Relaxed surfaces of Hf3La4O12 (P-1)

Miller indices refer to the conventional cell with roughly a = 6.7 Å, b = 6.7 Å, c = 6.7 Å, alpha = 99.5°, beta = 99.5°, gamma = 99.5°. A slab's termination, or an adsorbate's site, needn't be the most stable one. Unless it was free, the lattice is the bulk crystal's, which may come from another functional.

A (02-1) slab (12 Hf, 16 La and 48 O atoms), relaxed in r2SCAN:
76
Lattice="6.5113 0 0 -3.2174 13.4015 0 0 0 27.4223" pbc="T T F"
O -0.786 5.462 7.85
O 2.495 7.813 8.053
O 2.021 4.002 8.182
O -1.284 9.632 8.233
O -1.236 13.127 8.439
La 0.084 7.636 8.546
O 2.848 11.331 8.736
La 0.324 11.371 8.726
La 2.936 1.914 8.908
La 3.443 5.679 8.913
O 0.455 1.954 8.976
Hf 0.142 4.122 8.962
Hf 3.412 9.274 9.091
Hf -3.099 13.337 9.165
O 4.597 0.184 9.378
O 4.731 3.64 9.61
O 4.543 7.601 9.85
O 1.175 9.295 9.818
O 0.764 5.715 10.08
O 0.109 11.348 11.044
O -2.827 13.374 11.134
O 3.344 9.664 11.169
O 2.946 1.874 11.298
O 3.195 5.398 11.49
Hf 1.251 9.658 11.807
La 1.148 13.286 11.837
O 0.71 3.531 11.863
La 4.722 3.652 11.972
Hf 1.26 5.655 12.129
La 4.219 7.552 12.187
O 1.706 7.669 12.23
La -1.966 11.278 12.343
Hf 1.196 1.568 12.354
O -0.723 5.787 12.718
O -0.542 9.317 12.766
O 5.643 1.456 13.055
O 2.022 11.219 13.129
O -0.885 13.322 13.068
O 1.688 5.628 14.293
O 1.285 1.99 14.367
O 4.596 3.525 14.354
O 4.252 7.531 14.657
O -2.078 11.06 14.705
Hf 5.732 1.878 15.068
La -0.835 5.569 15.08
O 2.005 9.179 15.192
La -0.508 9.295 15.236
Hf 2.45 11.192 15.293
La -1.011 13.195 15.45
La 2.563 3.561 15.586
Hf 2.46 7.19 15.615
O 3 13.316 15.559
O 0.516 11.449 15.932
O 3.982 1.572 16.124
O 0.026 3.473 16.289
O 0.367 7.183 16.253
O 3.601 5.499 16.379
O 2.947 11.132 17.342
O 2.536 7.552 17.604
O -0.832 9.247 17.573
O -1.02 13.207 17.812
O 2.331 3.261 18.045
Hf 0.299 3.511 18.258
Hf 0.299 7.573 18.331
O -0.039 1.492 18.446
La 3.992 1.532 18.514
La 0.268 11.168 18.509
Hf -2.943 12.725 18.461
O 0.863 5.516 18.686
La 3.386 5.476 18.696
La 3.627 9.211 18.876
O 4.947 3.72 18.983
O -1.517 7.215 19.189
O 1.69 12.846 19.24
O 1.216 9.034 19.369
O -2.015 11.385 19.573

A (111) slab (12 Hf, 16 La and 48 O atoms), relaxed in r2SCAN:
76
Lattice="9.992 0 0 4.8338 8.8628 0 0 0 28.0849" pbc="T T F"
O 4.51 1.302 8.032
O 7.123 3.122 8.38
O 1.022 1.681 8.536
O 13.06 8.051 8.614
O 4.236 4.485 8.691
O 6.155 6.922 8.698
La 2.752 0.187 8.965
La 8.762 1.539 9.049
Hf 5.271 2.677 9.189
Hf 4.275 6.489 9.183
La 11.881 3.675 9.385
La 7.661 5.135 9.399
O 9.288 7.246 9.508
Hf 11.189 7.77 9.695
O 12.194 5.979 9.846
O 9.465 3.639 10.015
O 6.502 0.934 10.131
O 3.526 2.266 10.324
O 6.034 4.073 10.783
O 4.544 7.009 11.086
O 7.092 8.797 11.43
O 9.463 1.36 11.68
O 11.092 7.534 11.676
O 11.476 3.808 11.842
O 8.275 5.173 11.821
Hf 9.469 3.471 12.086
La 12.755 5.9 12.346
La 8.771 7.361 12.358
Hf 5.334 8.479 12.479
La 7.02 0.77 12.568
La 2.987 2.065 12.6
Hf 6.322 4.632 12.712
O 7.569 2.981 12.986
O 4.328 4.198 13.042
O 4.695 0.565 13.233
O 6.414 6.704 13.257
O 13.526 8.061 13.401
O 1.229 0.812 13.981
O 9.806 4.17 14.103
O 12.335 5.784 14.684
O 9.455 7.14 14.828
O 6.34 4.417 14.852
O 6.707 0.784 15.043
O 3.466 2 15.099
Hf 4.713 0.35 15.372
La 8.048 2.917 15.485
La 4.015 4.212 15.517
Hf 10.535 5.366 15.605
La 7.098 6.484 15.727
La 13.106 7.944 15.739
Hf 1.566 1.511 15.999
O 9.551 1.174 16.243
O 7.593 8.672 16.264
O 11.564 3.621 16.405
O 4.777 6.31 16.409
O 8.777 5.048 16.655
O 11.325 6.836 16.999
O 5.001 0.908 17.302
O 7.509 2.716 17.761
O 4.533 4.048 17.954
O 1.57 1.342 18.07
O 13.667 7.865 18.239
Hf 4.68 6.075 18.39
O 6.581 6.599 18.577
La 9.146 1.306 18.7
La 8.208 8.709 18.686
Hf 5.764 2.305 18.896
Hf 11.594 7.355 18.902
La 2.273 3.443 19.036
La 8.283 4.795 19.12
O 6.799 0.497 19.394
O 9.714 6.923 19.387
O 10.013 3.301 19.549
O 12.801 5.794 19.471
O 3.912 1.86 19.705
O 6.525 3.68 20.053

A (010) slab (12 Hf, 16 La and 48 O atoms), relaxed in r2SCAN:
76
Lattice="8.3488 0 0 -0.1216 10.0946 0 0 0 28.9612" pbc="T T F"
O 6.808 8.972 7.703
O 1.76 8.095 8.078
Hf 0.333 9.452 8.069
O 1.31 1.117 8.283
O 6.842 2.391 8.431
La 4.707 8.882 8.564
La 0.408 3.347 8.707
O 4.539 0.83 9.211
O 0.346 5.761 9.193
Hf 5.696 2.336 10.043
O 4.818 4.155 10.001
Hf 1.35 7.257 10.048
O 0.358 9.146 10.006
La 2.439 0.748 10.514
La 6.547 5.758 10.497
O 3.065 8.587 10.463
O 5.561 7.922 10.586
O 1.466 2.861 10.746
O 7.369 3.644 10.727
O 2.52 6.34 11.478
O 6.761 1.322 11.563
O 4.117 1.981 11.595
O -0.078 7.056 11.558
La 3.263 4.151 11.827
La 7.298 9.219 11.926
Hf 4.035 7.759 12.092
Hf 8.298 2.706 12.264
O 0.942 0.853 12.678
O 5.06 5.977 12.662
O 1.161 4.046 13.236
O 5.233 9.046 13.164
O 2.497 8.44 13.358
O 6.761 3.346 13.525
La 5.143 1.472 13.611
La 0.967 6.518 13.623
O 4.043 3.65 14.093
O 8.138 8.671 14.137
Hf 5.652 4.852 14.499
Hf 1.414 9.901 14.462
O 7.277 6.081 14.824
O 3.145 1.008 14.869
La 6.099 8.235 15.339
O 0.426 1.313 15.437
La 2.045 3.187 15.351
O 4.569 6.312 15.604
O 6.027 0.612 15.726
O 1.833 5.707 15.798
O 6.245 3.806 16.283
O 2.005 8.775 16.299
Hf 7.238 1.952 16.697
Hf 3.031 6.993 16.87
La 8.116 5.534 17.035
La 3.925 0.507 17.135
O 3.071 2.677 17.366
O 0.426 3.336 17.398
O 7.143 7.697 17.403
O 4.546 8.413 17.483
O 8.167 1.014 18.234
O 5.721 1.797 18.215
La 4.748 3.91 18.448
O 1.505 6.831 18.375
O 4 6.166 18.498
La 0.519 8.995 18.464
Hf 1.492 2.322 18.918
Hf 5.716 7.496 18.913
O 2.369 0.503 18.96
O 6.707 5.607 18.956
O 2.648 3.828 19.75
O 6.72 8.992 19.769
La 6.78 1.311 20.254
La 2.359 5.871 20.397
O 0.345 2.267 20.53
O 5.877 3.542 20.678
Hf 6.733 5.3 20.892
O 5.306 6.658 20.883
O 0.257 5.781 21.258

A (02-1) slab (18 Hf, 24 La and 72 O atoms), relaxed in r2SCAN with the first 38 atoms held:
114
Lattice="6.5113 0 0 -3.2174 13.4015 0 0 0 33.8552" pbc="T T F"
O 4.589 3.554 14.33
O 1.677 5.661 14.253
O 1.263 1.921 14.413
O 4.266 7.533 14.659
O -2.071 11.029 14.73
Hf 5.701 1.908 15.059
La -0.841 5.518 15.099
La -0.468 9.273 15.184
O 2.02 9.173 15.258
Hf 2.474 11.231 15.319
O 2.927 13.29 15.381
La 2.495 3.543 15.54
La -1.096 13.19 15.455
Hf 2.464 7.153 15.58
O 0.507 11.434 15.909
O 3.899 1.528 15.98
O 0.39 7.141 16.226
O 3.576 5.508 16.308
O -0.023 3.401 16.386
O -0.686 9.169 17.547
O 2.913 11.277 17.469
O 2.5 7.536 17.629
O 2.383 3.243 17.946
O -1.008 13.149 17.875
Hf 0.427 7.524 18.275
La 0.395 11.134 18.315
La 3.986 1.488 18.4
O -0.037 1.388 18.474
Hf 0.417 3.446 18.536
O 0.871 5.504 18.598
La 3.359 5.404 18.672
La 3.732 9.159 18.756
Hf -2.811 12.769 18.796
O 4.961 3.649 19.125
O -1.376 7.144 19.196
O 1.627 12.757 19.442
O -1.699 11.124 19.525
O 1.214 9.016 19.602
O -0.798 5.493 7.8
O 2.49 7.825 8.044
O 2.02 4.009 8.143
O -1.283 9.65 8.225
O -1.238 13.147 8.448
La 0.076 7.658 8.532
O 2.848 11.35 8.734
La 0.327 11.395 8.738
La 2.933 1.925 8.927
Hf 0.132 4.141 8.891
La 3.438 5.692 8.888
O 0.456 1.972 9.002
Hf 3.412 9.288 9.079
Hf -3.101 13.349 9.182
O 4.599 0.198 9.405
O 4.734 3.657 9.579
O 4.543 7.613 9.833
O 1.177 9.311 9.805
O 0.734 5.684 10.064
O 0.118 11.362 11.054
O -2.816 13.366 11.149
O 3.351 9.677 11.154
O 2.952 1.871 11.314
O 3.194 5.416 11.455
Hf 1.263 9.663 11.797
La 4.746 3.675 11.949
La 1.157 13.296 11.877
O 0.776 3.553 11.977
Hf 1.259 5.654 12.12
La 4.221 7.548 12.175
O 1.716 7.686 12.224
La -1.963 11.273 12.346
Hf 1.201 1.563 12.377
O -0.726 5.796 12.709
O -0.538 9.316 12.748
O 5.652 1.525 13.002
O -0.887 13.308 13.091
O 2.034 11.187 13.154
O 0.856 3.49 20.701
O 3.777 1.369 20.765
O -2.761 13.153 20.854
O 3.428 5.361 21.107
O 3.616 8.881 21.147
La 4.854 3.404 21.509
Hf 1.69 13.114 21.479
O 1.175 6.992 21.631
La -1.331 7.129 21.68
Hf 1.631 9.024 21.736
La -1.856 11.002 21.906
O 2.115 11.124 21.879
La 1.733 1.381 21.978
Hf 1.627 5.014 22.058
O -0.304 9.261 22.4
O -0.062 12.806 22.541
O 5.707 1.312 22.706
O -0.46 5 22.701
O 2.772 3.315 22.801
O 2.157 8.993 23.791
O 1.713 5.366 24.05
O -1.652 7.064 24.022
O -1.844 11.02 24.276
O 1.509 1.077 24.45
Hf 5.991 1.329 24.673
Hf -0.522 5.389 24.776
O 2.435 12.705 24.853
La -0.042 12.753 24.928
La -0.547 8.986 24.967
Hf 2.759 10.536 24.964
O 0.042 3.327 25.121
La 2.564 3.282 25.117
La 2.814 7.019 25.323
O 4.128 1.53 25.408
O 4.173 5.028 25.63
O 0.87 10.668 25.712
O 0.401 6.852 25.811
O 3.688 9.184 26.056
